Trigonal WSbS3 from first principles

WSbS3 was modelled from MoSbS3 (P3m1; itself a randomly generated crystal) by replacing Mo by W.

Structure relaxed by rev-vdW-DF2 in the program VASP. Also run on that structure: rSCAN (GPAW).

Computing times, on virtual CPUs of a shared server
Method | k-points | One run
rev-vdW-DF2 (VASP) | 11×11×5 | not given
rSCAN (GPAW) | 11×11×5 | 5.3 min on 4 CPUs
One run is the wall time to compute the 5-atom cell from scratch, at fixed geometry with those k-points, plus any analysis of its bands, orbitals and charges, which differs between methods.

The cell's proportions changed by 30% as it relaxed. A machine-learned potential finds that this structure, once disturbed, distorts and gains at least 171 meV per atom. The density of states is a broadened average over interpolated bands, and can be 20% or more from the value at the Fermi level itself. The formation energy's elemental references include the S8 molecule.

{"space_group": "P3m1 (No. 156)", "abc_angstrom": [3.69, 3.69, 9.459], "angles": [90, 90, 120], "sites": [["S", "1c", 0.6667, 0.3333, 0.0106], ["S", "1a", 0, 0, 0.3658], ["S", "1b", 0.3333, 0.6667, 0.708], ["W", "1a", 0, 0, 0.6064], ["Sb", "1b", 0.3333, 0.6667, 0.1767]]}

Formation energy (eV/atom): rev-vdW-DF2 gives −0.110
Volume per atom (Å³): rev-vdW-DF2 gives 22.30
Density of states at E_F (states/eV per atom): rev-vdW-DF2 gives 0.56, rSCAN gives 0.45

It has no band gap in rev-vdW-DF2, and the states at the Fermi level are mainly W d.